Relaxed point defects in Ag2GeS3 (Cmc21)

Each is one defect in a periodic cell, named by the atoms that it adds and removes. Nearby atoms may have rearranged, and its site needn't be the most stable one. Unless it was free, the lattice is the bulk crystal's, which may come from another functional.

Cd in place of one Ge atom (Ag16CdGe7S24, charge -2), loosely relaxed in r2SCAN:
48
Lattice="0 7.0404 -6.4509 0 7.0404 6.4509 11.814 0 0" pbc="T T T"
S 5.898 7.996 -4.311
S 4.078 4.822 -3.977
S 7.738 4.82 -3.971
S 2.136 8.295 -4.027
S 9.684 8.298 -4.036
Ge 5.907 5.875 -3.454
Cd 0.002 9.32 -3.437
Ag 1.858 5.992 -3.278
Ag 9.953 5.997 -3.273
Ag 7.712 9.544 -3.22
Ag 4.099 9.553 -3.2
S 5.911 6.035 -1.089
S 11.812 2.603 -1.03
S 1.872 5.716 -0.783
S 9.943 5.727 -0.775
S 0.009 9.517 -0.827
S 4.058 2.146 -0.719
S 7.755 2.144 -0.723
S 4.056 9.2 -0.693
S 7.753 9.199 -0.71
S 1.809 12.705 -0.734
S 10.006 12.7 -0.734
Ge 5.906 1.128 -0.181
Ge 5.907 8.173 -0.201
Ge -0.001 4.769 -0.139
Ge 0.003 11.6 -0.126
Ag 4.016 11.642 -0.051
Ag 10.051 1.042 -0.016
Ag 1.748 1.055 -0.005
Ag 4.043 4.57 -0.023
Ag 7.776 4.57 -0.022
Ag 7.8 11.639 -0.045
Ag 1.867 8.064 0.09
Ag 9.947 8.079 0.08
S -0.001 4.684 2.074
S 5.9 8.032 2.145
S 11.808 11.594 2.221
S 4.058 4.894 2.5
S 7.754 4.888 2.504
S 1.855 8.441 2.601
S 9.955 8.442 2.591
Ge 5.907 5.914 3.033
Ge 11.81 9.484 3.107
Ag 1.831 5.989 3.205
Ag 9.983 5.987 3.203
Ag 4.114 9.501 3.249
Ag 7.694 9.496 3.246
S 5.912 6.036 5.383

Cd in place of one Ge atom (Ag16CdGe7S24), loosely relaxed in r2SCAN:
48
Lattice="0 7.0404 -6.4509 0 7.0404 6.4509 11.814 0 0" pbc="T T T"
S 5.861 7.993 -4.29
S 10.749 8.125 -4.233
S 1.096 8.173 -4.195
S 0.014 4.572 -4.109
S 4.101 4.821 -4.03
S 7.726 4.835 -4.029
Ge 5.908 5.867 -3.421
Ag 2.058 6.049 -3.4
Ag 9.788 6.017 -3.366
Ag 4.297 9.629 -3.062
Ag 7.448 9.604 -3.12
Cd 11.7 10.138 -2.998
S 5.915 5.974 -1.077
S 0.01 2.592 -0.992
S 1.854 5.752 -0.892
S 9.951 5.753 -0.863
S 4.049 2.169 -0.662
S 4.026 9.115 -0.678
S 7.776 9.119 -0.723
S 11.799 9.492 -0.664
S 1.819 12.598 -0.689
S 9.99 12.592 -0.688
S 7.758 2.163 -0.638
Ag 9.903 0.994 -0.191
Ge 5.898 1.118 -0.178
Ge 0 4.777 -0.23
Ge 5.908 8.103 -0.198
Ag 1.92 0.99 -0.144
Ag 3.947 4.622 -0.09
Ag 7.86 4.61 -0.064
Ag 4.07 11.587 -0.113
Ag 7.738 11.576 -0.105
Ge 0 11.593 0.051
Ag 1.842 7.987 0.18
Ag 9.928 7.995 0.189
S 0.024 5.019 1.997
S 5.924 8.013 2.148
S 4.055 4.872 2.448
S 7.784 4.869 2.471
S 1.877 8.477 2.645
S 9.938 8.488 2.654
Ge 5.917 5.888 3.005
Ge 0.005 9.491 3.165
Ag 1.956 6.051 3.309
Ag 9.904 6.053 3.306
Ag 4.126 9.512 3.29
Ag 7.699 9.536 3.321
S 5.91 6.036 5.346

Cd in place of one Ge atom (Ag16CdGe7S24, charge +2), loosely relaxed in r2SCAN:
48
Lattice="0 7.0404 -6.4509 0 7.0404 6.4509 11.814 0 0" pbc="T T T"
S 1.016 7.991 -4.397
S 10.75 7.984 -4.434
S 5.811 8.026 -4.268
S 4.085 4.847 -4.018
S 7.691 4.847 -4.037
Ge 5.891 5.902 -3.393
Ag 2.003 5.991 -3.352
Ag 9.772 5.993 -3.368
Ag 7.429 9.617 -3.168
Cd 11.772 10.037 -3.116
Ag 4.338 9.753 -3.022
S 5.933 5.975 -1.06
S 0.024 2.612 -0.982
S 1.864 5.787 -0.887
S 9.958 5.802 -0.899
S 7.787 9.126 -0.763
S 4.051 2.191 -0.684
S 4.03 9.104 -0.684
S 11.782 9.412 -0.75
S 7.766 2.205 -0.581
S 1.865 12.525 -0.643
S 9.959 12.525 -0.631
Ag 9.93 0.912 -0.401
Ag 1.94 0.907 -0.305
Ge 11.811 4.821 -0.23
Ge 5.924 8.104 -0.199
Ge 5.898 1.134 -0.143
Ag 3.946 4.633 -0.05
Ag 4.204 11.543 -0.065
Ag 7.634 11.531 -0.083
Ag 7.905 4.663 0.026
Ge 0.008 11.51 0.022
Ag 1.872 7.995 0.256
Ag 9.871 8 0.283
S 11.812 5.015 2.013
S 5.966 8.05 2.141
S 11.806 11.563 2.305
S 4.031 4.947 2.457
S 7.81 4.912 2.53
S 1.905 8.494 2.674
S 9.897 8.522 2.699
Ge 5.92 5.935 3
Ge 0.009 9.48 3.165
Ag 4.207 9.549 3.283
Ag 1.897 6.117 3.415
Ag 9.941 6.152 3.438
Ag 7.631 9.612 3.406
S 5.911 6.084 5.343

Cd in place of one Ge atom (Ag16CdGe7S24, charge +4), relaxed in r2SCAN:
48
Lattice="0 7.0404 -6.4509 0 7.0404 6.4509 11.814 0 0" pbc="T T T"
S 5.909 8.042 -4.319
S 11.801 4.604 -4.206
S 2.121 8.25 -4.055
S 9.709 8.271 -4.062
S 4.072 4.807 -4.013
S 7.733 4.822 -4.019
Ge 5.899 5.915 -3.452
Cd 0.021 9.461 -3.432
Ag 1.962 5.991 -3.216
Ag 9.801 6.02 -3.218
Ag 4.05 9.511 -3.188
Ag 7.759 9.508 -3.204
S 5.916 5.999 -1.099
S 0.004 2.544 -1.001
S 1.913 5.729 -0.804
S 9.934 5.747 -0.81
S 7.781 9.202 -0.752
S 0.005 9.489 -0.844
S 1.842 12.693 -0.751
S 9.974 12.687 -0.756
S 4.048 2.177 -0.743
S 7.774 2.194 -0.724
S 4.036 9.185 -0.745
Ge 5.911 1.105 -0.206
Ge 0.011 4.738 -0.188
Ge 5.913 8.134 -0.229
Ge 0 11.591 -0.12
Ag 1.933 0.977 0.015
Ag 9.891 0.964 0.011
Ag 4.059 4.575 0.048
Ag 4.007 11.581 -0.018
Ag 7.802 11.594 -0.024
Ag 7.807 4.604 0.051
Ag 1.896 8.04 0.108
Ag 9.925 8.062 0.116
S 11.801 4.769 2.057
S 5.911 8.046 2.125
S 4.013 4.871 2.506
S 7.788 4.875 2.511
S 1.855 8.45 2.53
S 9.927 8.468 2.532
Ge 5.901 5.913 3.018
Ge 11.806 9.507 3.097
Ag 1.83 6.058 3.266
Ag 9.958 6.08 3.267
Ag 4.059 9.493 3.262
Ag 7.722 9.517 3.287
S 5.903 6.02 5.367

Cd in place of one Ge atom (Ag16CdGe7S24, charge -1, atomic moments summing to 0.8 μB), relaxed in r2SCAN:
48
Lattice="0 7.0404 -6.4509 0 7.0404 6.4509 11.814 0 0" pbc="T T T"
S 5.896 7.998 -4.323
S 4.077 4.824 -3.987
S 7.729 4.824 -3.989
S 2.13 8.287 -4.034
S 9.66 8.275 -4.026
Ge 5.906 5.883 -3.45
Cd 11.796 9.321 -3.442
Ag 1.89 5.993 -3.255
Ag 9.934 5.981 -3.244
Ag 4.102 9.542 -3.203
Ag 7.68 9.537 -3.212
S 5.91 6.032 -1.092
S 0.001 2.596 -1.021
S 1.872 5.722 -0.779
S 9.94 5.725 -0.762
S 0.016 9.528 -0.843
S 4.059 2.159 -0.721
S 7.754 2.15 -0.735
S 4.058 9.193 -0.706
S 7.766 9.2 -0.715
S 1.82 12.718 -0.727
S 10.01 12.715 -0.728
Ge 5.908 1.126 -0.2
Ge 5.916 8.166 -0.208
Ge 11.812 4.761 -0.136
Ge 0.007 11.61 -0.127
Ag 4.016 11.622 -0.051
Ag 7.803 11.64 -0.053
Ag 1.773 1.047 -0.004
Ag 10.029 1.043 0.001
Ag 4.043 4.576 -0.015
Ag 7.769 4.569 -0.02
Ag 1.861 8.066 0.097
Ag 9.958 8.085 0.086
S 0.007 4.678 2.079
S 5.902 8.024 2.137
S -0.001 11.608 2.224
S 4.051 4.886 2.501
S 7.768 4.881 2.501
S 1.853 8.447 2.592
S 9.956 8.445 2.584
Ge 5.91 5.904 3.027
Ge 11.809 9.489 3.106
Ag 1.83 6.002 3.22
Ag 9.998 6.001 3.213
Ag 7.692 9.502 3.242
Ag 4.112 9.502 3.253
S 5.906 6.034 5.373

Cd in place of one Ge atom (Ag16CdGe7S24, charge +1, atomic moments summing to 0.8 μB), loosely relaxed in r2SCAN:
48
Lattice="0 7.0404 -6.4509 0 7.0404 6.4509 11.814 0 0" pbc="T T T"
S 10.759 8.035 -4.352
S 5.833 8.02 -4.27
S 1.032 8.065 -4.326
S 11.808 4.54 -4.132
S 4.096 4.837 -4.01
S 7.703 4.854 -4.028
Ge 5.897 5.896 -3.395
Ag 2.022 6.014 -3.375
Ag 9.781 5.987 -3.341
Ag 7.423 9.631 -3.13
Cd 11.674 10.104 -3.077
Ag 4.334 9.72 -3.027
S 5.918 5.979 -1.057
S 0.013 2.613 -0.98
S 1.861 5.775 -0.894
S 9.951 5.792 -0.86
S 4.046 2.195 -0.657
S 4.027 9.109 -0.676
S 7.781 9.125 -0.739
S 11.797 9.463 -0.735
S 9.967 12.559 -0.652
S 7.753 2.2 -0.594
S 1.858 12.551 -0.632
Ag 1.909 0.949 -0.284
Ag 9.911 0.957 -0.34
Ge 0.002 4.82 -0.23
Ge 5.917 8.109 -0.192
Ge 5.892 1.137 -0.15
Ag 3.95 4.641 -0.056
Ag 4.174 11.554 -0.073
Ag 7.664 11.553 -0.085
Ag 7.864 4.653 -0.015
Ge 0 11.557 0.033
Ag 1.847 8.008 0.208
Ag 9.91 8.037 0.237
S 0.051 5.028 2.006
S 5.954 8.041 2.151
S 4.042 4.931 2.466
S 7.803 4.903 2.509
S 1.89 8.496 2.658
S 9.918 8.501 2.691
Ge 5.923 5.924 3.01
Ge 0.004 9.484 3.163
Ag 4.176 9.525 3.291
Ag 1.936 6.114 3.407
Ag 9.949 6.09 3.365
Ag 7.671 9.588 3.37
S 5.913 6.073 5.351

Cd in place of one Ge atom (Ag16CdGe7S24, charge +3, atomic moments summing to 0.8 μB), loosely relaxed in r2SCAN:
48
Lattice="0 7.0404 -6.4509 0 7.0404 6.4509 11.814 0 0" pbc="T T T"
S 10.78 7.895 -4.38
S 1.017 7.909 -4.343
S 5.796 8.055 -4.276
S 7.69 4.888 -4.057
S 4.097 4.859 -4.021
Ge 5.89 5.942 -3.388
Ag 1.994 5.905 -3.282
Ag 9.795 5.911 -3.292
Ag 7.361 9.717 -3.158
Cd 11.773 10.023 -3.123
Ag 4.353 9.81 -3.031
S 5.917 6.008 -1.056
S 0.022 2.613 -0.966
S 1.884 5.792 -0.851
S 9.944 5.788 -0.853
S 7.789 9.143 -0.792
S 4.038 2.204 -0.692
S 4.031 9.138 -0.71
S 11.781 9.422 -0.75
S 1.871 12.542 -0.661
S 9.953 12.54 -0.663
S 7.778 2.203 -0.619
Ag 9.917 0.91 -0.309
Ag 1.942 0.91 -0.241
Ge 0.004 4.813 -0.215
Ge 5.922 8.139 -0.196
Ge 5.896 1.158 -0.149
Ag 7.641 11.527 -0.08
Ag 3.978 4.62 -0.016
Ag 7.841 4.633 0.022
Ge 0.005 11.529 -0.01
Ag 4.191 11.553 -0.045
Ag 1.894 8.033 0.208
Ag 9.863 8.023 0.243
S 0.021 5.004 2.02
S 5.957 8.112 2.142
S 11.807 11.545 2.283
S 4.035 4.994 2.459
S 7.792 4.97 2.504
S 1.896 8.483 2.641
S 9.903 8.494 2.669
Ge 5.918 6.005 3.012
Ge 0.004 9.457 3.164
Ag 4.16 9.569 3.282
Ag 1.913 6.124 3.406
Ag 9.951 6.128 3.404
Ag 7.692 9.645 3.371
S 5.91 6.105 5.355
